Relaxed structures from a DFT study of the reaction CH3* + H* → CH4(g) (recombinative desorption) at two neighbouring top atoms (Si-CH3 and Si-H) on otherwise H-covered Si(111)

They can include metastable forms, forms that only their symmetry keeps from distorting, and reference structures, such as a clean host or a free molecule. Many lattices were held, and may come from another functional. Learned potentials proposed many of the starting structures, and made any amorphous part.

A slab (1 C, 20 H and 72 Si atoms), relaxed in r2SCAN+rVV10 with the first 27 atoms held:
93
Lattice="11.5311 0 0 -5.7655 9.9862 0 0 0 30" pbc="T T F"
H 0 0 6
H 3.844 0 6
H 7.687 0 6
H -1.922 3.329 6
H 1.922 3.329 6
H 5.765 3.329 6
H -3.844 6.657 6
H 0 6.657 6
H 3.844 6.657 6
Si 0 0 7.49
Si 3.844 0 7.49
Si 7.687 0 7.49
Si -1.922 3.329 7.49
Si 1.922 3.329 7.49
Si 5.765 3.329 7.49
Si -3.844 6.657 7.49
Si 0 6.657 7.49
Si 3.844 6.657 7.49
Si 0 2.219 8.275
Si 3.844 2.219 8.275
Si 7.687 2.219 8.275
Si -1.922 5.548 8.275
Si 1.922 5.548 8.275
Si 5.766 5.548 8.275
Si -3.844 8.877 8.275
Si 0 8.877 8.275
Si 3.844 8.877 8.275
Si 0.001 2.218 10.622
Si 3.844 2.218 10.622
Si 7.688 2.218 10.623
Si -1.921 5.547 10.623
Si 1.923 5.547 10.623
Si 5.766 5.547 10.622
Si -3.843 8.875 10.622
Si 0.001 8.876 10.623
Si 3.845 8.876 10.623
Si 1.923 1.107 11.406
Si 5.767 1.108 11.407
Si 9.611 1.108 11.407
Si 0.001 4.436 11.406
Si 3.845 4.436 11.406
Si 7.688 4.437 11.407
Si -1.921 7.765 11.408
Si 1.923 7.766 11.407
Si 5.767 7.765 11.407
Si 1.924 1.105 13.758
Si 5.767 1.106 13.758
Si 9.612 1.106 13.759
Si 0.003 4.434 13.756
Si 3.845 4.435 13.756
Si 7.69 4.435 13.759
Si -1.918 7.762 13.76
Si 1.924 7.763 13.758
Si 5.767 7.762 13.759
Si -1.919 3.325 14.543
Si 1.925 3.325 14.54
Si 5.768 3.325 14.543
Si -3.841 6.653 14.544
Si 0.005 6.652 14.544
Si 3.845 6.652 14.543
Si -5.763 9.981 14.542
Si -1.919 9.981 14.543
Si 1.924 9.982 14.543
Si -1.918 3.323 16.893
Si 1.925 3.333 16.888
Si 5.768 3.323 16.892
Si 0.017 6.644 16.893
Si 3.835 6.643 16.892
Si -3.839 6.651 16.894
Si -1.917 9.98 16.894
Si 1.925 9.98 16.893
Si 5.768 9.979 16.892
Si 0.007 2.213 17.648
Si 3.844 2.214 17.649
Si 3.847 8.864 17.649
Si 7.691 2.213 17.652
Si -1.914 5.543 17.651
Si 1.927 5.536 17.699
Si 5.767 5.544 17.65
Si -3.839 8.871 17.653
Si 0.005 8.866 17.651
H 0.005 2.212 19.145
H 3.847 2.214 19.146
H 7.691 2.214 19.148
H -1.919 5.541 19.147
H 5.77 5.541 19.147
H -3.84 8.872 19.149
H 0.005 8.871 19.147
H 3.849 8.87 19.146
C 1.928 5.525 19.586
H 1.026 5.04 19.969
H 2.798 4.983 19.968
H 1.961 6.546 19.977

A slab (1 C, 20 H and 72 Si atoms), relaxed in r2SCAN+rVV10 with the first 27 atoms held:
93
Lattice="11.5311 0 0 -5.7655 9.9862 0 0 0 30" pbc="T T F"
H 0 0 6
H 3.844 0 6
H 7.687 0 6
H -1.922 3.329 6
H 1.922 3.329 6
H 5.765 3.329 6
H -3.844 6.657 6
H 0 6.657 6
H 3.844 6.657 6
Si 0 0 7.49
Si 3.844 0 7.49
Si 7.687 0 7.49
Si -1.922 3.329 7.49
Si 1.922 3.329 7.49
Si 5.765 3.329 7.49
Si -3.844 6.657 7.49
Si 0 6.657 7.49
Si 3.844 6.657 7.49
Si 0 2.219 8.275
Si 3.844 2.219 8.275
Si 7.687 2.219 8.275
Si -1.922 5.548 8.275
Si 1.922 5.548 8.275
Si 5.766 5.548 8.275
Si -3.844 8.877 8.275
Si 0 8.877 8.275
Si 3.844 8.877 8.275
Si 0 2.217 10.623
Si 3.844 2.217 10.623
Si 7.69 2.216 10.623
Si -1.923 5.546 10.623
Si 1.922 5.544 10.624
Si 5.77 5.545 10.621
Si -3.844 8.884 10.625
Si 0 8.877 10.621
Si 3.848 8.877 10.621
Si 1.922 1.119 11.423
Si 5.767 1.107 11.406
Si 9.612 1.107 11.411
Si 0 4.434 11.406
Si 3.847 4.435 11.404
Si 7.69 4.433 11.409
Si -1.922 7.767 11.4
Si 1.925 7.767 11.398
Si 5.769 7.764 11.4
Si -1.936 7.779 13.75
Si 1.927 7.772 13.749
Si 5.791 7.782 13.749
Si 1.916 1.115 13.783
Si 5.767 1.102 13.757
Si 9.623 1.109 13.761
Si -0.014 4.428 13.76
Si 3.85 4.429 13.756
Si 7.7 4.426 13.76
Si 7.696 0.002 14.539
Si 5.774 3.322 14.536
Si 7.692 6.644 14.54
Si -0.004 6.658 14.497
Si 3.861 6.657 14.495
Si 0.002 -0.001 14.575
Si 3.844 0.003 14.555
Si 9.61 3.316 14.579
Si 1.916 3.357 14.568
Si 0.008 0.074 16.928
Si -1.824 3.247 16.932
Si 5.78 3.299 16.882
Si -3.822 6.648 16.889
Si -0.032 6.65 16.864
Si 3.903 6.666 16.864
Si -1.923 9.961 16.908
Si 1.935 9.982 16.888
Si 1.822 3.178 16.971
Si 1.942 5.468 17.173
Si -1.919 5.484 17.641
Si 5.794 5.513 17.638
Si 0.023 8.866 17.645
Si 3.863 8.886 17.644
Si 3.857 2.203 17.656
Si 7.718 2.216 17.651
Si -3.864 8.867 17.657
Si -0.024 2.169 18.024
H 7.678 2.197 19.146
H 5.759 5.539 19.132
H -1.89 5.56 19.134
H 0.024 8.824 19.139
H 3.833 8.829 19.138
H 3.871 2.203 19.151
H -3.837 8.848 19.152
H 1.106 4.784 19.792
H 2.018 6.346 19.818
C 1.559 5.557 20.42
H 2.325 5.098 21.045
H 0.781 6.002 21.041

A slab (1 C, 22 H and 72 Si atoms), relaxed in r2SCAN+rVV10 with the first 27 atoms held:
95
Lattice="11.5311 0 0 -5.7655 9.9862 0 0 0 30" pbc="T T F"
H 0 0 6
H 3.844 0 6
H 7.687 0 6
H -1.922 3.329 6
H 1.922 3.329 6
H 5.765 3.329 6
H -3.844 6.657 6
H 0 6.657 6
H 3.844 6.657 6
Si 0 0 7.49
Si 3.844 0 7.49
Si 7.687 0 7.49
Si -1.922 3.329 7.49
Si 1.922 3.329 7.49
Si 5.765 3.329 7.49
Si -3.844 6.657 7.49
Si 0 6.657 7.49
Si 3.844 6.657 7.49
Si 0 2.219 8.275
Si 3.844 2.219 8.275
Si 7.687 2.219 8.275
Si -1.922 5.548 8.275
Si 1.922 5.548 8.275
Si 5.766 5.548 8.275
Si -3.844 8.877 8.275
Si 0 8.877 8.275
Si 3.844 8.877 8.275
Si 0.001 2.218 10.622
Si 3.845 2.218 10.622
Si 7.689 2.218 10.623
Si -1.92 5.547 10.623
Si 1.924 5.547 10.623
Si 5.767 5.548 10.623
Si -3.842 8.876 10.622
Si 0.001 8.875 10.623
Si 3.845 8.876 10.623
Si 1.923 1.108 11.406
Si 5.767 1.108 11.406
Si 9.611 1.108 11.407
Si 0.002 4.437 11.407
Si 3.846 4.437 11.406
Si 7.689 4.437 11.406
Si -1.92 7.766 11.408
Si 1.924 7.766 11.408
Si 5.768 7.767 11.406
Si 1.925 1.107 13.758
Si 5.768 1.107 13.758
Si 9.612 1.108 13.758
Si 0.004 4.437 13.759
Si 3.848 4.436 13.757
Si 7.69 4.437 13.757
Si -1.917 7.764 13.759
Si 1.925 7.765 13.76
Si 5.77 7.767 13.758
Si -1.918 3.327 14.541
Si 1.926 3.326 14.541
Si 5.77 3.326 14.542
Si -3.84 6.655 14.542
Si 0.004 6.655 14.549
Si 3.849 6.655 14.541
Si -5.762 9.985 14.545
Si -1.918 9.983 14.543
Si 1.925 9.984 14.543
Si -1.917 3.327 16.891
Si 1.928 3.326 16.89
Si 5.77 3.327 16.893
Si -3.84 6.655 16.892
Si 0.005 6.655 16.902
Si 3.849 6.655 16.89
Si -5.761 9.983 16.895
Si -1.917 9.983 16.893
Si 1.925 9.984 16.894
Si 0.006 2.218 17.652
Si 3.849 2.216 17.653
Si 7.693 2.218 17.653
Si -1.92 5.544 17.655
Si 1.931 5.543 17.653
Si 5.77 5.546 17.652
Si -3.838 8.873 17.655
Si 0.005 8.876 17.657
Si 3.847 8.873 17.654
H 0.005 2.222 19.148
H 3.848 2.215 19.148
H 7.696 2.224 19.148
H -1.933 5.541 19.15
H 1.943 5.538 19.148
H 5.771 5.548 19.148
H 3.844 8.87 19.15
H -3.834 8.87 19.151
H 0.001 8.886 19.152
H -0.143 5.775 20.993
H 0.729 7.32 21.094
C 0.297 6.504 21.672
H 1.078 6.026 22.263
H -0.474 6.897 22.335

A slab (1 C, 20 H and 72 Si atoms), relaxed in r2SCAN+rVV10 with the first 27 atoms held:
93
Lattice="11.5311 0 0 -5.7655 9.9862 0 0 0 30" pbc="T T F"
H 0 0 6
H 3.844 0 6
H 7.687 0 6
H -1.922 3.329 6
H 1.922 3.329 6
H 5.765 3.329 6
H -3.844 6.657 6
H 0 6.657 6
H 3.844 6.657 6
Si 0 0 7.49
Si 3.844 0 7.49
Si 7.687 0 7.49
Si -1.922 3.329 7.49
Si 1.922 3.329 7.49
Si 5.765 3.329 7.49
Si -3.844 6.657 7.49
Si 0 6.657 7.49
Si 3.844 6.657 7.49
Si 0 2.219 8.275
Si 3.844 2.219 8.275
Si 7.687 2.219 8.275
Si -1.922 5.548 8.275
Si 1.922 5.548 8.275
Si 5.766 5.548 8.275
Si -3.844 8.877 8.275
Si 0 8.877 8.275
Si 3.844 8.877 8.275
Si 0 2.218 10.624
Si 3.844 2.217 10.623
Si 7.689 2.217 10.622
Si -1.92 5.545 10.624
Si 1.922 5.546 10.625
Si 5.766 5.546 10.619
Si -3.841 8.876 10.619
Si 0.002 8.875 10.623
Si 3.844 8.876 10.623
Si 1.923 1.107 11.406
Si 5.767 1.107 11.407
Si 9.611 1.108 11.41
Si 0.002 4.435 11.415
Si 3.846 4.436 11.407
Si 7.688 4.436 11.403
Si -1.92 7.766 11.403
Si 1.923 7.765 11.41
Si 5.769 7.765 11.396
Si 5.772 7.763 13.742
Si 1.922 1.105 13.759
Si 5.768 1.106 13.758
Si 9.612 1.106 13.763
Si 0.001 4.435 13.771
Si 3.847 4.437 13.759
Si 7.685 4.436 13.752
Si -1.921 7.766 13.752
Si 1.923 7.762 13.763
Si 1.926 3.323 14.545
Si 5.768 3.325 14.542
Si 9.606 3.326 14.543
Si -3.841 6.654 14.534
Si -0.002 6.657 14.547
Si 3.854 6.657 14.534
Si -1.92 9.982 14.54
Si 1.924 9.982 14.544
Si 5.769 9.976 14.539
Si 1.935 3.32 16.91
Si 5.771 3.324 16.892
Si 9.607 3.326 16.9
Si -3.838 6.652 16.884
Si 0.003 6.654 16.905
Si 3.859 6.656 16.888
Si -1.917 9.98 16.889
Si 1.926 9.98 16.895
Si 5.771 9.971 16.895
Si 0.003 2.208 17.575
Si 1.938 5.546 17.577
Si 3.857 2.208 17.662
Si 7.689 2.211 17.659
Si -1.921 5.544 17.659
Si 5.775 5.543 17.653
Si -3.834 8.867 17.654
Si 0.004 8.875 17.659
Si 3.846 8.87 17.658
H 5.778 5.548 19.148
H -3.833 8.861 19.149
H 3.866 2.201 19.157
H 7.684 2.212 19.154
H -1.944 5.548 19.154
H -0.004 8.891 19.154
H 3.847 8.866 19.153
H 0.353 5.439 20.506
H 1.22 6.99 20.574
C 0.803 6.178 21.169
H 1.598 5.708 21.747
H 0.043 6.573 21.842
